Relaxed structures: amorphous Hf53La38Zr9 oxynitride with 36% N

A learned potential made each cell by melting and quenching, and DFT then relaxed it at 0 K.

A cell of the glass, with its volume free (Hf20La15N21O37Zr3), relaxed in r2SCAN+rVV10:
96
Lattice="11.3456 0 0 0 11.3456 0 0 0 11.3456" pbc="T T T"
N 6.849 4.641 0.046
Hf 4.636 9.139 0.001
O 0.585 0.133 0.1
Hf 8.421 3.077 0.133
O 4.23 11.28 0.128
N 6.606 1.753 0.269
N 4.187 3.501 0.369
O 9.311 7.687 0.371
La 11.206 9.042 0.421
O 6.484 10.192 0.388
N 9.698 4.662 0.537
O 6.117 7.626 0.511
O 1.132 4.71 0.611
La 2.48 6.455 0.597
O 9.304 10.423 0.606
O 9.8 1.723 0.88
Hf 8.273 6.128 0.952
Hf 4.478 1.68 1.489
Hf 5.465 4.577 1.75
Hf 0.359 1.051 1.86
O 3.906 8.733 1.909
Hf 11.079 4.874 2.045
La 7.749 11.292 2.046
O 4.124 5.985 2.144
N 2.495 1.303 2.162
O 0.788 6.706 2.542
N 6.89 5.935 2.621
O 9.464 6.176 2.578
O 0.896 10.428 2.592
Hf 2.997 10.574 2.569
O 4.943 0.042 2.709
O 0.224 2.988 2.702
Hf 5.653 7.601 2.719
N 5.131 2.979 3.004
N 6.782 9.234 3.342
O 10.325 0.795 3.494
O 10.007 8.926 3.451
N 8.24 3.202 3.653
La 2.704 3.125 4.045
Hf 8.197 5.311 4.113
Hf 10.579 7.093 4.108
Hf 10.106 2.764 4.328
N 10.496 4.861 4.385
Hf 10.901 10.477 4.44
O 6.833 0.689 4.506
O 4.875 7.204 4.548
N 3.297 10.054 4.469
Hf 6.456 2.693 4.637
La 2.62 7.6 4.628
Zr 5.472 10.47 4.589
Hf 8.18 8.841 4.887
N 8.79 6.958 5.247
O 2.584 5.22 5.329
O 0.797 2.964 5.445
O 6.832 4.621 5.493
O 4.426 2.998 5.639
N 0.479 7.176 5.712
O 0.951 11.155 5.682
N 9.484 10.21 5.81
Zr 0.52 5.063 5.984
N 6.733 9.498 6.14
O 9.527 2.206 6.216
La 4.827 5.435 6.308
Zr 2.731 10.575 6.553
N 4.78 11.127 6.645
La 7.878 0.228 6.833
O 6.664 2.244 6.756
N 3.251 8.57 7.104
La 0.313 1.573 7.168
Hf 4.663 1.705 7.249
O 2.651 1.316 7.359
Hf 5.26 9.005 7.452
La 8.393 4.017 7.587
N 10.717 4.92 7.65
O 5.746 7.099 7.553
La 10.381 7.536 7.963
O 1.719 10.34 8.465
O 5.496 4.421 8.577
O 8.338 6.842 9.077
Hf 2.338 8.43 9.127
O 7.776 11.252 9.236
N 4.842 1.562 9.276
O 0.601 2.096 9.41
O 5.457 9.565 9.406
O 10.214 9.486 9.538
N 8.963 2.897 9.571
La 6.092 6.412 9.674
N 0.896 7.158 9.654
La 11.231 4.36 9.929
La 2.434 0.62 9.987
La 10.014 0.583 10.14
O 3.917 7.451 10.181
Hf 6.085 0.275 10.279
Hf 5.524 3.263 10.275
La 8.09 9.011 10.319
O 2.508 9.392 10.961

A cell of the glass, with its volume free (Hf21La14N22O38Zr4), relaxed in r2SCAN+rVV10:
99
Lattice="11.3298 0 0 0 11.3298 0 0 0 11.3298" pbc="T T T"
O 9.895 8.847 0.042
La 10.378 2.801 0.447
Hf 3.331 4.092 0.47
O 6.239 6.501 0.541
Hf 4.46 7.537 0.532
Hf 7.98 9.416 0.467
N 10.722 5.16 0.794
Hf 1.085 6.319 0.843
La 6.865 4.257 0.872
N 6.084 9.081 1.259
O 8.746 11.001 1.277
O 3.323 9.102 1.362
N 0.47 11.053 1.485
Hf 4.838 10.571 1.574
O 6.033 0.937 1.73
O 8.771 3.249 1.938
Hf 10.536 9.566 1.909
N 2.217 4.983 2.075
N 0.392 7.758 2.139
O 4.722 4.047 2.168
O 8.485 8.404 2.332
O 2.408 1.963 2.399
N 4.533 7.098 2.684
Zr 6.612 7.366 2.651
La 9.544 5.453 2.922
La 8.383 1.139 3.118
O 7.19 5.408 3.112
Hf 1.41 3.614 3.266
O 11.007 2.396 3.431
La 4.636 1.987 3.474
Hf 3.861 5.39 3.515
Hf 3.323 8.577 3.505
N 4.037 10.659 3.538
La 1.203 0.241 3.665
N 10.035 10.47 3.982
Hf 0.479 7.332 4.121
O 6.869 2.652 4.281
N 0.262 5.109 4.308
O 2.473 6.678 4.388
O 1.501 9.15 4.38
O 9.828 7.474 4.498
Hf 8.319 9.197 4.52
N 6.746 7.902 4.569
N 2.76 3.851 4.813
N 7.043 10.871 5.09
Hf 7.097 4.509 5.21
N 9.086 4.501 5.2
O 5.12 5.346 5.178
Zr 10.457 2.998 5.385
Hf 4.841 10.566 5.446
N 4.042 8.538 5.471
N 4.829 1.35 5.729
O 0.504 1.106 5.886
Hf 1.516 5.189 5.948
N 9.117 1.56 6.064
Hf 5.567 7.268 6.133
Zr 10.201 10.975 6.139
Hf 6.852 1.406 6.15
O 0.775 7.096 6.312
Hf 2.097 8.911 6.443
O 8.897 9.164 6.453
La 9.588 6.5 6.596
O 7.294 6.143 6.729
O 6.639 3.37 6.87
O 0.166 3.934 6.895
N 3.191 10.673 6.886
La 4.266 3.475 6.963
N 0.459 10.015 7.063
O 6.095 8.787 7.475
Hf 1.588 0.429 7.604
O 4.805 6.083 7.872
O 2.328 4.933 7.96
Hf 7.652 10.099 7.961
O 2.635 2.182 8.078
N 6.784 0.595 8.165
O 2.374 8.221 8.326
O 9.499 10.935 8.271
La 9.204 1.995 8.516
O 9.473 7.237 8.839
O 0.181 1.591 8.911
Hf 1.183 3.381 8.913
La 4.171 9.932 8.992
Zr 3.223 6.582 9.084
La 6.768 6.862 9.245
La 11.245 9.076 9.284
O 1.823 10.736 9.438
O 10.552 4.066 9.451
O 7.399 9.441 9.849
N 4.647 7.899 9.884
Hf 10.058 5.821 10.226
O 0.572 6.895 10.249
La 6.175 1.37 10.468
O 8.141 5.348 10.458
O 8.275 2.278 10.632
O 5.036 3.349 10.824
N 1.747 3.157 10.875
N 3.12 6.012 11.126
O 4.276 11.322 11.06
La 1.965 0.721 11.31

A cell of the glass, with its volume free (Hf21La15N21O39Zr3), relaxed in r2SCAN+rVV10:
99
Lattice="11.4133 0 0 0 11.4133 0 0 0 11.4133" pbc="T T T"
La 6.417 4.575 0.117
O 5.949 8.85 0.169
O 10.187 3.903 0.333
O 2.583 1.037 0.387
O 2.626 9.824 0.42
O 0.021 10.021 0.374
O 7.963 6.386 0.522
Zr 7.288 10.567 0.508
O 11.177 7.266 0.664
Hf 4.433 1.613 0.915
O 2.181 7.461 1.364
O 2.379 4.193 1.485
Hf 9.71 5.436 1.548
Hf 9.912 9.009 1.595
O 8.414 1.892 1.719
O 4.733 6.036 1.674
Hf 1.463 11.168 1.691
O 5.539 3.2 1.774
La 4.216 8.785 1.836
N 0.535 1.662 2.158
N 8.307 10.233 2.309
Hf 0.684 6.825 2.701
O 3.359 2.352 2.758
O 11.184 10.21 2.828
Hf 4.2 4.445 2.872
N 8.439 4.84 2.929
N 11.404 4.912 2.915
O 5.543 0.455 3.011
N 10.081 7.476 3.017
La 9.887 0.746 3.116
N 2.821 10.676 3.11
Hf 1.377 3.295 3.165
La 6.895 6.732 3.311
La 7.09 2.935 3.652
N 5.588 8.881 3.812
Hf 6.888 10.482 3.937
Hf 3.831 0.866 4.011
O 5.745 4.899 3.972
N 2.787 4.746 4.34
O 8.017 0.946 4.497
N 1.376 7.576 4.464
La 9.789 5.58 4.923
N 1.613 2.175 5.068
La 10.856 9.136 5.059
La 3.375 9.204 5.08
O 8.501 9.767 5.113
N 4.892 2.373 5.181
O 7.637 6.47 5.473
Hf 3.21 3.339 5.839
Zr 2.072 6.183 5.843
O 10.485 0.643 5.853
O 9.31 3.426 5.922
O 3.724 11.379 5.929
O 6.409 10.988 5.994
Hf 11.168 2.582 6.057
O 0.513 4.545 6.062
Zr 8.477 0.137 6.408
O 1.241 9.717 6.493
O 9.888 7.534 6.587
Hf 5.381 1.182 6.837
N 3.287 7.707 6.874
La 7.528 8.261 6.873
La 1.812 0.437 7.33
N 3.185 4.865 7.352
O 3.416 2.108 7.597
N 0.85 6.592 7.639
O 7.487 1.342 7.686
O 8.991 10.116 7.729
O 0.442 2.519 7.876
La 8.008 4.133 8.04
O 5.794 3.01 8.055
Hf 0.93 4.598 8.146
Hf 1.682 8.454 8.058
Hf 10.271 6.937 8.444
Hf 4.295 6.898 8.509
O 5.128 0.264 8.635
O 10.395 4.905 8.645
N 8.242 6.776 8.828
Hf 4.083 3.704 8.867
O 5.778 8.212 8.857
O 2.004 10.307 9.04
O 11.384 8.411 9.421
Hf 6.454 1.432 9.73
La 10.039 10.622 9.746
O 2.107 4.114 9.793
N 4.91 5.394 9.81
N 2.855 7.695 9.775
La 4.247 10.069 9.974
N 7.676 3.178 10.141
N 8.108 0.437 10.522
O 10.718 1.342 10.511
Hf 7.422 7.71 10.482
O 4.765 2.672 10.623
N 8.709 9.11 11.128
Hf 1.216 8.497 11.163
Hf 9.057 2.2 11.287
La 0.927 2.675 11.33
N 5.527 0.218 11.406
La 3.044 5.748 11.384

A cell of the glass, with its volume free (Hf20La15N21O39Zr4), relaxed in r2SCAN+rVV10:
99
Lattice="11.3576 0 0 0 11.3576 0 0 0 11.3576" pbc="T T T"
Hf 7.607 8.614 0.038
O 0.315 3.152 0.476
N 5.68 9.142 0.469
N 3.448 0.006 0.689
O 6.084 0.898 0.653
N 9.224 4.455 0.795
O 8.446 10.26 0.789
O 3.059 5.682 0.968
Zr 4.456 7.571 0.982
N 0.279 5.84 1.118
O 5.461 3.794 1.311
O 8.539 7.307 1.35
O 1.211 8.866 1.279
La 8.142 1.107 1.816
La 7.186 5.404 1.887
La 10.499 9.535 1.942
Hf 4.682 1.17 2.113
Hf 10.66 4.098 2.14
Hf 2.628 10.196 2.147
Zr 1.534 6.847 2.382
O 5.646 7.04 2.614
O 3.273 2.393 2.687
O 3.227 8.179 2.661
N 9.845 2.448 3.045
N 1.12 11.247 3.028
O 6.432 1.627 3.387
O 0.027 7.826 3.412
N 4.281 10.93 3.36
O 9.506 11.024 3.543
La 4.133 4.288 3.608
La 6.212 9.432 3.569
Hf 11.055 1.013 3.954
O 10.247 5.156 3.982
N 1.857 5.577 3.985
O 6.982 4.774 4.057
La 2.755 0.849 4.901
O 0.918 2.52 4.909
Hf 10.252 7.18 4.906
La 8.512 3.326 4.965
N 8.497 8.197 4.962
La 3.278 7.648 5.185
N 4.346 2.635 5.299
Hf 0.583 4.53 5.322
O 7.272 10.906 5.276
Hf 5.927 1.324 5.406
O 5.396 8.548 5.458
Hf 9.256 10.234 5.508
La 6.619 6.5 5.649
O 4.421 5.635 5.748
N 10.807 0.351 5.932
O 10.853 8.846 6.021
O 2.496 10.196 6.271
N 10.334 3.337 6.48
O 4.819 0.182 6.612
N 10.886 6.088 6.633
N 7.024 2.338 6.76
O 1.692 4.523 6.992
Hf 0.198 1.803 7.1
O 2.229 1.626 7.307
La 3.841 3.664 7.268
N 8.078 5.539 7.296
N 2.318 7.617 7.263
Hf 1.049 9.271 7.321
La 6.471 9.978 7.507
O 8.942 10.188 7.495
Hf 9.816 4.677 7.822
Hf 3.333 11.211 8.037
Hf 1.095 6.242 8.116
O 6.129 7.184 8.103
La 9.3 7.92 8.122
Hf 6.933 2.387 8.736
N 0.176 8.019 8.851
N 4.65 9.9 8.932
Hf 6.937 5.619 9.01
La 4.016 7.679 9.01
N 1.605 10.423 8.989
O 10.925 1.88 9.089
O 8.468 3.674 9.232
N 5.612 3.94 9.245
O 6.784 0.488 9.317
O 2.528 5.662 9.506
O 3.902 1.065 9.561
O 7.87 9.241 9.563
N 11.01 5.051 9.695
La 9.412 11.084 9.843
O 8.252 6.651 10.114
Hf 0.978 9.087 10.525
Hf 10.008 3.178 10.563
Hf 5.089 11.06 10.656
La 1.767 1.17 10.794
O 2.815 3.338 10.841
O 5.48 6.249 10.96
O 2.92 8.228 10.97
O 8.942 1.601 11.06
Zr 4.534 4.364 11.056
Hf 1.476 4.84 11.06
O 10.333 8.39 11.103
O 0.029 10.83 11.208
Zr 9.979 6.396 11.322

A cell of the glass, with its volume free (Hf21La15N23O38Zr4), relaxed in r2SCAN+rVV10:
101
Lattice="11.3434 0 0 0 11.3434 0 0 0 11.3434" pbc="T T T"
La 4.218 1.211 0.091
O 3.782 3.472 0.059
O 5.159 6.889 0.132
Hf 1.595 10.058 0.072
La 9.078 10.39 0.091
N 6.578 11.321 0.414
O 6.703 2.903 0.575
O 7.782 5.606 0.873
Hf 3.418 7.772 1.014
N 1.378 8.106 1.011
O 7.722 8.376 0.95
O 9.172 1.357 1.129
N 3.569 9.911 1.18
O 10.712 3.957 1.278
O 2.827 5.729 1.257
Hf 7.306 1.367 1.744
La 5.597 4.671 1.652
N 10.307 6.925 1.735
N 0.9 10.788 1.897
La 5.93 9.635 1.974
O 9.856 9.862 2.233
Hf 8.355 6.982 2.326
O 3.926 1.287 2.473
La 11.097 1.538 2.737
Hf 0.295 8.716 2.728
Hf 10.897 5.113 2.932
O 3.96 7.454 2.943
Hf 2.655 10.902 2.936
O 7.108 2.9 3.293
N 1.425 3.932 3.297
Hf 2.658 5.61 3.254
N 7.162 0.023 3.43
O 6.819 5.792 3.452
N 4.303 4.44 3.655
O 0.827 6.678 3.693
Zr 3.19 2.552 3.929
N 7.564 8.625 3.918
N 1.865 9.288 4.02
Hf 9.071 10.185 3.954
N 9.387 6.064 4.117
N 1.657 1.104 4.194
N 10.133 3.504 4.244
O 4.612 10.016 4.197
Hf 8.179 4.196 4.522
O 10.02 0.455 4.727
Zr 6.508 1.512 4.828
N 10.414 8.818 4.758
Hf 3.493 8.429 4.923
Hf 5.346 5.761 5.038
O 3.158 6.382 5.227
O 4.606 1.69 5.266
Zr 6.329 9.663 5.301
Hf 0.51 3.357 5.427
Hf 8.227 7.182 5.384
Hf 11.253 7.086 5.569
N 5.468 7.768 5.742
La 0.831 10.667 5.817
O 2.544 3.286 5.857
N 7.5 2.881 6.031
N 7.233 5.544 6.017
O 7.052 0.075 6.285
N 0.686 5.205 6.327
O 4.786 4.638 6.671
O 7.77 8.738 6.74
O 2.877 9.261 6.659
O 9.679 6.805 6.841
Hf 2.719 5.097 6.855
La 9.117 1.375 6.961
O 11.146 2.526 7.103
O 0.575 8.091 7.243
La 3.934 2.193 7.509
O 10.602 10.875 7.5
O 2.155 0.422 7.683
Hf 6.914 4.286 7.657
Hf 6.252 7.874 7.828
O 5.319 9.668 7.768
O 3.362 6.613 8.12
La 9.725 8.857 8.222
Hf 3.446 10.304 8.295
La 10.649 4.95 8.363
O 2.663 3.938 8.547
O 8.597 3.78 8.634
O 5.622 3.227 8.798
Hf 1.82 7.661 8.758
N 6.489 6.087 8.915
La 0.298 1.068 9.109
O 4.518 0.491 9.157
La 6.725 11.101 9.171
O 8.942 0.521 9.397
N 7.422 8.784 9.44
La 4.431 5.102 9.739
N 2.747 9.141 9.767
N 0.959 6.206 9.937
O 11.098 3.21 9.991
O 9.409 6.634 10.054
N 11.058 9.302 10.398
Zr 7.4 7.049 10.572
O 1.883 0.704 10.763
La 8.914 3.542 11.084
Hf 11.084 7.363 11.19
La 1.49 4.095 11.333

A cell of the glass, with its volume free (Hf21La15N21O39Zr3), relaxed in r2SCAN+rVV10:
99
Lattice="11.3388 0 0 0 11.3388 0 0 0 11.3388" pbc="T T T"
O 3.576 2.018 0.039
O 10.213 4.417 0.144
N 6.411 7.537 0.1
N 4.379 10.508 0.345
Hf 8.078 11.188 0.367
Hf 10.875 2.51 0.503
O 1.175 10.286 0.509
Zr 2.625 4.005 0.732
O 4.555 4.768 0.775
O 1.633 5.857 0.753
O 3.836 7.687 0.775
N 9.892 0.683 0.868
O 7.75 4.506 0.936
N 9.41 7.255 1.331
Zr 5.337 8.981 1.321
La 6.023 2.883 1.403
O 7.519 9.519 1.452
N 1.22 2.636 1.571
La 2.891 0.219 1.93
O 7.362 0.958 2.002
Hf 9.352 5.295 2
La 10.866 9.576 1.963
La 2.567 6.88 2.649
N 9.939 3.243 2.748
Hf 9.244 1.344 2.859
O 4.265 1.994 2.871
O 2.582 4.502 2.868
O 6.023 7.537 3.037
Hf 8.011 8.14 2.952
O 1.526 8.969 3.017
O 4.738 10.066 3.071
Hf 0.613 3.758 3.197
O 11.213 5.708 3.27
N 10.749 0.172 3.612
O 6.564 3.382 3.636
O 8.493 6.148 3.734
O 9.889 8.504 3.867
Hf 3.461 3.146 4.345
La 6.139 5.488 4.286
N 7.415 9.531 4.301
La 6.003 0.791 4.434
O 2.442 11.326 4.459
O 8.285 1.154 4.619
O 3.607 7.93 4.664
Hf 5.467 8.943 4.67
N 1.46 2.863 4.795
Hf 10.463 6.846 4.9
Hf 2.057 9.362 4.918
Hf 0.596 0.808 5.095
O 4.099 4.881 5.12
O 0.985 7.37 5.361
La 9.281 10.322 5.443
La 8.612 3.277 5.645
O 4.339 2.046 5.752
N 5.19 10.419 6.037
O 10.099 5.249 6.093
N 0.531 10.294 6.056
O 10.509 1.875 6.249
O 6.993 4.858 6.347
O 5.911 7.715 6.465
La 1.125 4.394 6.845
N 9.821 8.188 6.817
O 6.996 2.007 6.926
La 3.617 6.832 6.969
La 3.362 0.162 7.142
O 2.579 8.929 7.082
Hf 0.536 8.431 7.353
La 5.181 3.538 7.51
La 8.166 6.518 7.509
O 7.758 10.621 7.544
O 3.16 4.653 7.604
Hf 6.094 9.464 7.665
O 1.384 2.274 7.757
O 1.082 6.546 8.088
Hf 10.699 1.958 8.316
Zr 7.825 1.181 8.514
N 9.82 0.226 8.66
N 4.176 1.791 8.719
Hf 9.347 9.531 8.65
N 9.005 3.054 8.804
O 7.592 8.399 8.848
N 4.76 10.297 8.879
N 0.124 9.167 9.173
O 4.161 7.15 9.273
O 2.064 11.325 9.484
Hf 2.312 2.105 9.596
O 6.396 4.921 9.684
N 9.119 6.248 9.751
La 2.973 9.137 10.086
Hf 4.904 0.53 10.193
N 0.274 1.726 10.165
O 1.824 4.033 10.201
Hf 8.342 4.487 10.253
La 0.27 6.116 10.263
Hf 0.046 10.973 10.315
N 6.915 0.992 10.387
N 9.291 9.705 10.733
Hf 5.123 6.237 10.759
Hf 8.342 7.82 10.986
